Relaxed structures: Pm-3n Nb3Ge(110) on F-43m TiNiSn(110)

2 cells of Nb3Ge(110) on 3 of TiNiSn(110), with [1-10] along [1-1-2]; the film is strained by −0.6% and −0.6% in the plane and +0.6% along its normal. The learned potential PET-MAD placed the film on the substrate, for up to three pairs of terminations. DFT then relaxed up to 6 Å on each side of the interface, with the rest of the substrate held and the rest of the film rigid, and the same atoms of each slab alone.

The interface (16 Ge, 48 Nb, 33 Ni, 33 Sn and 33 Ti atoms), relaxed in r2SCAN+rVV10:
163
Lattice="4.1671 5.8931 0 -8.3341 5.8931 0 0 0 50.4" pbc="T T F"
Sn 0.001 2.871 7.207
Sn -4.166 8.764 7.207
Sn 0.001 8.764 7.207
Ni -2.083 4.353 7.482
Ni 2.085 4.353 7.482
Ti -4.166 5.792 7.494
Ti 0.001 5.792 7.494
Ni -2.083 10.246 7.482
Ti -4.166 11.685 7.494
Ni 0 1.463 9.429
Ti -2.081 2.945 9.398
Ni -4.167 7.356 9.429
Ni 0 7.356 9.429
Ti -6.248 8.838 9.398
Ti -2.081 8.838 9.398
Sn -6.25 5.905 9.469
Sn -2.083 5.905 9.469
Sn 2.084 5.905 9.469
Ti 0.001 0.003 11.527
Sn -4.167 2.948 11.506
Sn 0 2.948 11.506
Ni -2.083 4.418 11.524
Ni 2.084 4.418 11.524
Ti -4.166 5.896 11.527
Ti 0.001 5.896 11.527
Sn -4.167 8.841 11.506
Ni -2.083 10.311 11.524
Ni 0 1.473 13.59
Ti -2.083 2.947 13.59
Ti 2.084 2.947 13.59
Sn -6.251 5.893 13.59
Sn -2.083 5.893 13.59
Sn 2.083 5.893 13.59
Ni -4.167 7.366 13.59
Ni 0 7.366 13.59
Ti -2.083 8.84 13.59
Ti 0 0 15.674
Sn -4.167 2.947 15.674
Sn 0 2.947 15.674
Ni -6.251 4.42 15.674
Ni -2.084 4.42 15.674
Ni 2.083 4.42 15.674
Ti -4.167 5.893 15.674
Ti 0 5.893 15.674
Sn -4.167 8.84 15.674
Ni 0 1.473 17.757
Ti -2.083 2.947 17.757
Ti 2.084 2.947 17.757
Sn -6.251 5.893 17.757
Sn -2.083 5.893 17.757
Sn 2.083 5.893 17.757
Ni -4.167 7.366 17.757
Ni 0 7.366 17.757
Ti -2.083 8.84 17.757
Ti 0 0 19.841
Sn -4.167 2.947 19.841
Sn 0 2.947 19.841
Ni -6.251 4.42 19.841
Ni -2.084 4.42 19.841
Ni 2.083 4.42 19.841
Ti -4.167 5.893 19.841
Ti 0 5.893 19.841
Sn -4.167 8.84 19.841
Ni 0 1.473 21.924
Ti -2.083 2.947 21.924
Ti 2.084 2.947 21.924
Sn -6.251 5.893 21.924
Sn -2.083 5.893 21.924
Sn 2.083 5.893 21.924
Ni -4.167 7.366 21.924
Ni 0 7.366 21.924
Ti -2.083 8.84 21.924
Ti -0.009 0.017 23.973
Sn 0.003 2.985 23.978
Ni -2.101 4.428 24.019
Ni 2.103 4.423 24.004
Ti -4.171 5.879 24.039
Ti 0.01 5.905 24.019
Sn -4.144 8.84 23.986
Sn -0.022 8.834 24.01
Ni -2.083 10.307 24.017
Ni -0.008 1.493 25.956
Ti -2.168 2.941 26.078
Sn -6.374 5.882 26.088
Sn -1.998 5.9 26.124
Sn 2.12 5.915 26.075
Ni -4.162 7.321 26.055
Ni 0.015 7.395 26.128
Ti -6.117 8.844 26.06
Ti -2.123 8.84 26.139
Sn 0.054 3.174 27.737
Ti -4.241 5.593 27.85
Ni -2.08 4.467 28.239
Ni 2.367 4.574 28.206
Sn -0.124 8.747 28.339
Ni -2.324 10.292 28.265
Ti -0.085 0.349 28.358
Ti 0.251 5.925 28.386
Sn -4.236 8.464 28.441
Nb -2.378 6.462 29.755
Nb -1.671 2.607 29.867
Nb -5.801 6.15 29.942
Nb 1.608 3.099 29.994
Nb -2.005 9.123 30.726
Nb -4.132 10.45 30.735
Nb 2.058 5.878 30.775
Nb 0 7.423 30.898
Nb -0.619 4.526 31.43
Nb -3.545 4.577 31.391
Nb -4.594 7.524 31.543
Nb 0.525 1.536 31.56
Ge -2.078 2.294 32.591
Ge 2.07 3.779 32.617
Ge -6.18 5.279 32.581
Ge -2.075 6.766 32.582
Nb 3.668 6.008 33.443
Nb -3.633 8.975 33.434
Nb -0.48 8.998 33.422
Nb 0.489 5.948 33.46
Nb -2.072 4.532 34.3
Nb -4.127 6.02 34.349
Nb -0.008 3.051 34.363
Nb -6.223 7.469 34.359
Nb 2.624 4.528 35.241
Nb -1.543 7.475 35.241
Nb 1.588 7.481 35.241
Nb -2.579 10.427 35.241
Ge 0.021 0.847 36.156
Ge -4.146 3.794 36.156
Ge 0.023 5.266 36.157
Ge -4.144 8.213 36.157
Nb -1.543 3.057 37.075
Nb 1.587 3.058 37.074
Nb -5.71 6.004 37.075
Nb -2.58 6.005 37.074
Nb 2.105 6.006 37.981
Nb 0.022 7.478 37.981
Nb -2.062 8.952 37.981
Nb -4.145 10.424 37.981
Nb 0.545 1.589 38.908
Nb -3.622 4.536 38.908
Nb -0.5 4.53 38.908
Nb -4.667 7.476 38.908
Ge -2.051 2.338 39.791
Ge 2.095 3.78 39.787
Ge -6.218 5.284 39.791
Ge -2.072 6.726 39.787
Nb 3.612 5.928 40.7
Nb 0.599 6.087 40.704
Nb -0.555 8.875 40.7
Nb -3.568 9.034 40.704
Nb 0.025 3.06 41.629
Nb -2.059 4.535 41.628
Nb -4.142 6.007 41.629
Nb -6.226 7.481 41.628
Nb 2.562 4.437 42.593
Nb -1.605 7.383 42.593
Nb 1.656 7.584 42.596
Nb -2.511 10.531 42.596
Ge -0.011 0.802 43.207
Ge -4.179 3.748 43.207
Ge 0.06 5.317 43.206
Ge -4.107 8.264 43.206

The strained slab of Pm-3n Nb3Ge(110) alone (16 Ge and 48 Nb atoms), relaxed in r2SCAN+rVV10:
64
Lattice="4.1671 5.8931 0 -8.3341 5.8931 0 0 0 26.88" pbc="T T F"
Nb -1.689 2.843 6.804
Nb 1.713 3.236 6.804
Nb -5.856 5.79 6.804
Nb -2.454 6.182 6.804
Nb 2.097 5.985 7.711
Nb 0.013 7.458 7.709
Nb -2.071 8.932 7.711
Nb -4.154 10.405 7.709
Nb 0.555 1.595 8.322
Nb -3.612 4.542 8.322
Nb -0.529 4.483 8.322
Nb -4.696 7.429 8.322
Ge -2.061 2.316 9.456
Ge 2.086 3.761 9.455
Ge -6.229 5.263 9.456
Ge -2.081 6.708 9.455
Nb 0.533 5.985 10.321
Nb 3.659 5.986 10.321
Nb -3.634 8.932 10.321
Nb -0.508 8.933 10.321
Nb 0.013 3.039 11.214
Nb -2.071 4.512 11.214
Nb -4.154 5.985 11.214
Nb -6.238 7.458 11.214
Nb 2.615 4.509 12.116
Nb -1.552 7.456 12.116
Nb 1.578 7.461 12.116
Nb -2.589 10.408 12.116
Ge 0.012 0.828 13.031
Ge -4.155 3.775 13.031
Ge 0.014 5.247 13.032
Ge -4.153 8.194 13.032
Nb -1.552 3.038 13.95
Nb 1.577 3.039 13.949
Nb -5.719 5.984 13.95
Nb -2.59 5.986 13.949
Nb 2.095 5.987 14.857
Nb 0.013 7.458 14.856
Nb -2.072 8.933 14.857
Nb -4.154 10.405 14.856
Nb 0.535 1.57 15.783
Nb -3.632 4.517 15.783
Nb -0.509 4.511 15.783
Nb -4.676 7.457 15.783
Ge -2.061 2.319 16.666
Ge 2.086 3.76 16.662
Ge -6.228 5.265 16.666
Ge -2.082 6.707 16.662
Nb 3.602 5.909 17.575
Nb 0.59 6.068 17.579
Nb -0.565 8.856 17.575
Nb -3.577 9.015 17.579
Nb 0.015 3.041 18.505
Nb -2.069 4.516 18.503
Nb -4.152 5.988 18.505
Nb -6.236 7.462 18.503
Nb 2.552 4.418 19.468
Nb -1.615 7.364 19.468
Nb 1.647 7.565 19.471
Nb -2.52 10.512 19.471
Ge -0.021 0.783 20.082
Ge -4.188 3.729 20.082
Ge 0.051 5.298 20.081
Ge -4.117 8.245 20.081

The interface (16 Ge, 48 Nb, 33 Ni, 33 Sn and 33 Ti atoms), relaxed in r2SCAN+rVV10:
163
Lattice="4.1671 5.8931 0 -8.3341 5.8931 0 0 0 50.4" pbc="T T F"
Sn 0.001 2.871 6.957
Sn -4.166 8.764 6.957
Sn 0.001 8.764 6.957
Ni -2.083 4.353 7.232
Ni 2.085 4.353 7.232
Ti -4.166 5.792 7.245
Ti 0.001 5.792 7.245
Ni -2.083 10.246 7.232
Ti -4.166 11.685 7.245
Ti -2.081 2.945 9.149
Ti -6.248 8.838 9.149
Ti -2.081 8.838 9.149
Ni 0 1.463 9.18
Sn -6.25 5.905 9.22
Sn -2.083 5.905 9.22
Sn 2.084 5.905 9.22
Ni -4.167 7.356 9.18
Ni 0 7.356 9.18
Ti 0.001 0.003 11.278
Sn -4.167 2.948 11.256
Sn 0 2.948 11.256
Ni -2.083 4.418 11.275
Ni 2.084 4.418 11.275
Ti -4.166 5.896 11.278
Ti 0.001 5.896 11.278
Sn -4.167 8.841 11.256
Ni -2.083 10.311 11.275
Ni 0 1.473 13.341
Ti -2.083 2.947 13.341
Ti 2.084 2.947 13.341
Sn -6.251 5.893 13.341
Sn -2.083 5.893 13.341
Sn 2.083 5.893 13.341
Ni -4.167 7.366 13.341
Ni 0 7.366 13.341
Ti -2.083 8.84 13.341
Ti 0 0 15.425
Sn -4.167 2.947 15.425
Sn 0 2.947 15.425
Ni -6.251 4.42 15.425
Ni -2.084 4.42 15.425
Ni 2.083 4.42 15.425
Ti -4.167 5.893 15.425
Ti 0 5.893 15.425
Sn -4.167 8.84 15.425
Ni 0 1.473 17.508
Ti -2.083 2.947 17.508
Ti 2.084 2.947 17.508
Sn -6.251 5.893 17.508
Sn -2.083 5.893 17.508
Sn 2.083 5.893 17.508
Ni -4.167 7.366 17.508
Ni 0 7.366 17.508
Ti -2.083 8.84 17.508
Ti 0 0 19.592
Sn -4.167 2.947 19.592
Sn 0 2.947 19.592
Ni -6.251 4.42 19.592
Ni -2.084 4.42 19.592
Ni 2.083 4.42 19.592
Ti -4.167 5.893 19.592
Ti 0 5.893 19.592
Sn -4.167 8.84 19.592
Ni 0 1.473 21.675
Ti -2.083 2.947 21.675
Ti 2.084 2.947 21.675
Sn -6.251 5.893 21.675
Sn -2.083 5.893 21.675
Sn 2.083 5.893 21.675
Ni -4.167 7.366 21.675
Ni 0 7.366 21.675
Ti -2.083 8.84 21.675
Sn -4.154 2.959 23.735
Sn -0.028 2.972 23.726
Ni 2.08 4.412 23.744
Ti -8.319 5.897 23.745
Ni -6.241 4.426 23.777
Ni -2.085 4.424 23.758
Ti -4.197 5.89 23.758
Ti 0.019 5.9 23.767
Sn -4.148 8.84 23.765
Ni -0.004 1.513 25.742
Ti 2.011 2.948 25.793
Sn -2.101 5.901 25.785
Sn 2.188 5.881 25.835
Ni -4.169 7.322 25.789
Ni 0.029 7.401 25.834
Ti -2.136 2.94 25.905
Sn -6.317 5.907 25.895
Ti -1.938 8.879 25.886
Ti -0.003 5.773 27.566
Sn -4.17 8.953 27.65
Ti -4.108 5.636 27.758
Ni -6.09 4.405 27.941
Ni 1.977 4.429 27.912
Sn -0.133 2.416 28.022
Ni -2.032 4.384 28.124
Sn 0.04 8.582 28.454
Ti -4.119 11.499 28.947
Ge 0.194 4.388 29.66
Ge -4.013 7.205 29.665
Nb -1.512 6.361 30.046
Nb 1.758 6.491 29.994
Nb -5.721 9.192 30.119
Nb -2.456 9.382 30.117
Nb -1.963 3.438 30.939
Nb -4.039 4.848 30.94
Nb 0.149 1.94 31.024
Nb -6.156 6.325 31.013
Nb -0.349 7.844 31.757
Nb -4.575 10.759 31.834
Nb 0.756 5.004 32.034
Nb -3.454 7.914 32.058
Ge -1.929 5.637 32.782
Ge 2.265 7.157 32.837
Ge -6.113 8.593 32.861
Ge -1.931 10.082 32.861
Nb -3.504 3.425 33.688
Nb -0.401 3.427 33.733
Nb -4.566 6.347 33.731
Nb -7.673 6.375 33.714
Nb 2.24 4.919 34.648
Nb 0.159 6.398 34.646
Nb -1.916 7.857 34.645
Nb -4.026 9.324 34.655
Nb -1.404 1.976 35.545
Nb -5.571 4.923 35.545
Nb -2.442 4.93 35.545
Nb -6.609 7.876 35.545
Ge 0.162 4.19 36.462
Ge -4.005 7.136 36.462
Ge 0.161 8.611 36.46
Ge -4.006 11.557 36.46
Nb -1.402 6.398 37.378
Nb 1.723 6.402 37.379
Nb -5.569 9.345 37.378
Nb -2.444 9.349 37.379
Nb 0.161 1.981 38.263
Nb -1.921 3.456 38.263
Nb -4.007 4.927 38.263
Nb -6.089 6.402 38.263
Nb 0.665 4.904 39.232
Nb -3.503 7.851 39.232
Nb -0.373 7.859 39.207
Nb -4.54 10.805 39.207
Ge -1.919 5.67 40.039
Ge 2.247 7.143 40.048
Ge -6.086 8.617 40.039
Ge -1.92 10.09 40.048
Nb -3.44 3.524 40.968
Nb -7.607 6.47 40.968
Nb -0.403 3.393 41.147
Nb -4.57 6.34 41.147
Nb 2.264 4.936 41.862
Nb 0.16 6.42 41.86
Nb -1.903 7.883 41.862
Nb -4.007 9.366 41.86
Nb -2.417 4.979 42.73
Nb -6.584 7.925 42.73
Nb -1.546 1.78 42.815
Nb -5.713 4.726 42.815
Ge 0.2 8.668 43.485
Ge -3.967 11.615 43.485

The strained slab of Pm-3n Nb3Ge(110) alone (16 Ge and 48 Nb atoms), relaxed in r2SCAN+rVV10:
64
Lattice="4.1671 5.8931 0 -8.3341 5.8931 0 0 0 28" pbc="T T F"
Ge 0.153 4.17 6.929
Ge -4.014 7.116 6.929
Nb -1.583 6.134 7.644
Nb -5.75 9.08 7.644
Nb 1.724 6.395 7.743
Nb -2.443 9.341 7.743
Nb 0.145 1.957 8.608
Nb -1.932 3.425 8.61
Nb -4.022 4.904 8.608
Nb -6.099 6.372 8.61
Nb -0.404 7.803 9.3
Nb -4.571 10.75 9.3
Nb 0.711 4.959 9.465
Nb -3.456 7.906 9.465
Ge -1.928 5.648 10.383
Ge 2.237 7.117 10.409
Ge -6.095 8.594 10.383
Ge -1.93 10.063 10.409
Nb -3.507 3.415 11.27
Nb -0.376 3.422 11.283
Nb -7.674 6.361 11.27
Nb -4.543 6.369 11.283
Nb 2.244 4.904 12.18
Nb 0.147 6.386 12.178
Nb -1.923 7.85 12.18
Nb -4.02 9.333 12.178
Nb -1.408 1.962 13.085
Nb -5.575 4.909 13.085
Nb -2.446 4.915 13.086
Nb -6.613 7.862 13.086
Ge 0.158 4.175 14.002
Ge -4.009 7.122 14.002
Ge 0.157 8.596 14.001
Ge -4.01 11.543 14.001
Nb -1.406 6.384 14.919
Nb 1.719 6.388 14.919
Nb -5.573 9.33 14.919
Nb -2.448 9.334 14.919
Nb 0.157 1.966 15.804
Nb -1.925 3.441 15.804
Nb -4.01 4.913 15.804
Nb -6.092 6.388 15.804
Nb -0.376 7.844 16.748
Nb -4.543 10.791 16.748
Nb 0.661 4.89 16.772
Nb -3.506 7.836 16.772
Ge -1.923 5.655 17.579
Ge 2.243 7.129 17.589
Ge -6.09 8.602 17.579
Ge -1.924 10.075 17.589
Nb -3.444 3.509 18.509
Nb -7.611 6.456 18.509
Nb -0.407 3.379 18.688
Nb -4.574 6.325 18.688
Nb 2.26 4.922 19.402
Nb 0.157 6.405 19.4
Nb -1.907 7.869 19.402
Nb -4.01 9.352 19.4
Nb -2.421 4.964 20.27
Nb -6.588 7.911 20.27
Nb -1.55 1.765 20.356
Nb -5.717 4.712 20.356
Ge 0.196 8.654 21.025
Ge -3.971 11.6 21.025

The interface (16 Ge, 48 Nb, 33 Ni, 33 Sn and 33 Ti atoms), relaxed in r2SCAN+rVV10:
163
Lattice="4.1671 5.8931 0 -8.3341 5.8931 0 0 0 50.4" pbc="T T F"
Sn 0.001 2.871 7.187
Sn -4.166 8.764 7.187
Sn 0.001 8.764 7.187
Ni -2.083 4.353 7.463
Ni 2.085 4.353 7.463
Ti -4.166 5.792 7.475
Ti 0.001 5.792 7.475
Ni -2.083 10.246 7.463
Ti -4.166 11.685 7.475
Ni 0 1.463 9.411
Ti -2.081 2.945 9.379
Sn -6.25 5.905 9.45
Sn -2.083 5.905 9.45
Sn 2.084 5.905 9.45
Ni -4.167 7.356 9.411
Ni 0 7.356 9.411
Ti -6.248 8.838 9.379
Ti -2.081 8.838 9.379
Ti 0.001 0.003 11.508
Sn -4.167 2.948 11.487
Sn 0 2.948 11.487
Ni -2.083 4.418 11.505
Ni 2.084 4.418 11.505
Ti -4.166 5.896 11.508
Ti 0.001 5.896 11.508
Sn -4.167 8.841 11.487
Ni -2.083 10.311 11.505
Ni 0 1.473 13.571
Ti -2.083 2.947 13.571
Ti 2.084 2.947 13.571
Sn -6.251 5.893 13.571
Sn -2.083 5.893 13.571
Sn 2.083 5.893 13.571
Ni -4.167 7.366 13.571
Ni 0 7.366 13.571
Ti -2.083 8.84 13.571
Ti 0 0 15.655
Sn -4.167 2.947 15.655
Sn 0 2.947 15.655
Ni -6.251 4.42 15.655
Ni -2.084 4.42 15.655
Ni 2.083 4.42 15.655
Ti -4.167 5.893 15.655
Ti 0 5.893 15.655
Sn -4.167 8.84 15.655
Ni 0 1.473 17.738
Ti -2.083 2.947 17.738
Ti 2.084 2.947 17.738
Sn -6.251 5.893 17.738
Sn -2.083 5.893 17.738
Sn 2.083 5.893 17.738
Ni -4.167 7.366 17.738
Ni 0 7.366 17.738
Ti -2.083 8.84 17.738
Ti 0 0 19.822
Sn -4.167 2.947 19.822
Sn 0 2.947 19.822
Ni -6.251 4.42 19.822
Ni -2.084 4.42 19.822
Ni 2.083 4.42 19.822
Ti -4.167 5.893 19.822
Ti 0 5.893 19.822
Sn -4.167 8.84 19.822
Ni 0 1.473 21.905
Ti -2.083 2.947 21.905
Ti 2.084 2.947 21.905
Sn -6.251 5.893 21.905
Sn -2.083 5.893 21.905
Sn 2.083 5.893 21.905
Ni -4.167 7.366 21.905
Ni 0 7.366 21.905
Ti -2.083 8.84 21.905
Ti -0.004 0.007 24.001
Sn -4.167 2.95 23.964
Sn 0.005 2.946 23.99
Ni -6.248 4.429 23.985
Ni -2.082 4.415 23.971
Ni 2.087 4.42 24.009
Ti -4.165 5.898 23.979
Ti 0.005 5.887 23.993
Sn -4.167 8.849 23.98
Ti -2.104 2.923 26.021
Sn -2.11 5.9 26.042
Ni 0 7.34 26.028
Ni -4.162 7.376 26.043
Ti -2.057 8.866 26.022
Ni 0.01 1.48 26.091
Ti 2.078 2.952 26.079
Sn -6.229 5.928 26.053
Sn 2.11 5.865 26.126
Ni -2.105 4.374 28.021
Ni -6.266 4.506 28.104
Ti -0.037 5.892 28.11
Sn -4.09 8.804 28.084
Sn 0.019 8.791 28.131
Sn -0.087 2.912 28.181
Ti -8.23 5.939 28.246
Ni 2.11 4.417 28.283
Ti -4.19 5.847 28.274
Ge 2.05 6.402 29.834
Ge -6.17 8.178 29.9
Ge -1.985 5.481 30.012
Ge -1.947 9.417 30.129
Nb 0.474 4.317 30.645
Nb -4.551 10.358 30.596
Nb -3.724 7.324 30.678
Nb -0.246 7.455 30.696
Nb -0.017 1.439 31.313
Nb -6.185 5.904 31.382
Nb -2.045 2.966 31.515
Nb -4.041 4.484 31.629
Nb -5.654 8.909 32.432
Nb 1.569 5.827 32.457
Nb -1.452 5.975 32.541
Nb -2.573 8.793 32.538
Ge 0.041 3.659 33.392
Ge -4.123 6.641 33.429
Ge 0.079 8.139 33.429
Ge -4.089 11.092 33.367
Nb -1.488 1.484 34.278
Nb -2.54 4.416 34.273
Nb -5.664 4.463 34.284
Nb -6.718 7.375 34.286
Nb 2.145 4.439 35.196
Nb 0.062 5.911 35.196
Nb -2.022 7.386 35.196
Nb -4.105 8.857 35.196
Nb -3.586 2.962 36.106
Nb -0.456 2.967 36.105
Nb -7.753 5.908 36.106
Nb -4.623 5.914 36.105
Ge -2.022 5.174 37.021
Ge 2.147 6.646 37.022
Ge -6.189 8.12 37.021
Ge -2.02 9.593 37.022
Nb 0.581 4.437 37.939
Nb -3.586 7.384 37.939
Nb -0.457 7.385 37.939
Nb -4.624 10.331 37.939
Nb 0.063 1.492 38.829
Nb -2.021 2.963 38.829
Nb -4.105 4.438 38.829
Nb -6.188 5.91 38.829
Nb -1.51 5.898 39.789
Nb 1.635 5.926 39.79
Nb -5.677 8.844 39.789
Nb -2.532 8.873 39.79
Ge 0.058 3.691 40.569
Ge -4.11 6.638 40.569
Ge 0.067 8.13 40.567
Ge -4.1 11.077 40.567
Nb -1.459 1.551 41.68
Nb -2.58 4.385 41.681
Nb -5.626 4.498 41.68
Nb -6.747 7.331 41.681
Nb 2.148 4.444 42.345
Nb 0.059 5.914 42.338
Nb -2.019 7.391 42.345
Nb -4.108 8.861 42.338
Nb -3.677 2.843 43.257
Nb -0.363 3.096 43.258
Nb -7.844 5.79 43.257
Nb -4.53 6.043 43.258

The strained slab of Pm-3n Nb3Ge(110) alone (16 Ge and 48 Nb atoms), relaxed in r2SCAN+rVV10:
64
Lattice="4.1671 5.8931 0 -8.3341 5.8931 0 0 0 26.88" pbc="T T F"
Ge -1.922 5.293 6.82
Ge 2.079 6.53 6.82
Ge -6.089 8.239 6.82
Ge -2.088 9.477 6.82
Nb 0.534 4.346 7.425
Nb -3.633 7.293 7.424
Nb -0.377 7.477 7.423
Nb -4.544 10.423 7.423
Nb 0.078 1.492 8.312
Nb -2.005 2.965 8.311
Nb -4.089 4.438 8.312
Nb -6.172 5.912 8.311
Nb 1.578 5.823 9.332
Nb -1.422 6.001 9.331
Nb -2.589 8.769 9.332
Nb -5.589 8.948 9.331
Ge 0.064 3.681 10.226
Ge -4.103 6.628 10.226
Ge 0.093 8.142 10.226
Ge -4.074 11.088 10.226
Nb -1.475 1.506 11.091
Nb -2.536 4.424 11.09
Nb -5.642 4.453 11.09
Nb -6.703 7.371 11.09
Nb 2.161 4.44 12.022
Nb 0.079 5.912 12.022
Nb -2.006 7.387 12.022
Nb -4.088 8.858 12.022
Nb -3.57 2.962 12.932
Nb -0.439 2.968 12.931
Nb -7.737 5.909 12.932
Nb -4.607 5.915 12.931
Ge -2.006 5.174 13.847
Ge 2.163 6.647 13.848
Ge -6.173 8.121 13.847
Ge -2.004 9.594 13.848
Nb 0.597 4.438 14.765
Nb -3.57 7.384 14.765
Nb -0.44 7.385 14.765
Nb -4.608 10.332 14.765
Nb 0.079 1.492 15.655
Nb -2.005 2.964 15.655
Nb -4.088 4.439 15.655
Nb -6.172 5.91 15.655
Nb -1.494 5.898 16.615
Nb 1.652 5.927 16.616
Nb -5.661 8.845 16.615
Nb -2.515 8.874 16.616
Ge 0.074 3.692 17.395
Ge -4.093 6.639 17.395
Ge 0.083 8.131 17.393
Ge -4.084 11.077 17.393
Nb -1.443 1.552 18.506
Nb -2.564 4.385 18.507
Nb -5.61 4.498 18.506
Nb -6.731 7.332 18.507
Nb 2.165 4.445 19.171
Nb 0.075 5.915 19.164
Nb -2.002 7.391 19.171
Nb -4.092 8.861 19.164
Nb -3.661 2.844 20.083
Nb -0.347 3.096 20.084
Nb -7.828 5.79 20.083
Nb -4.514 6.043 20.084
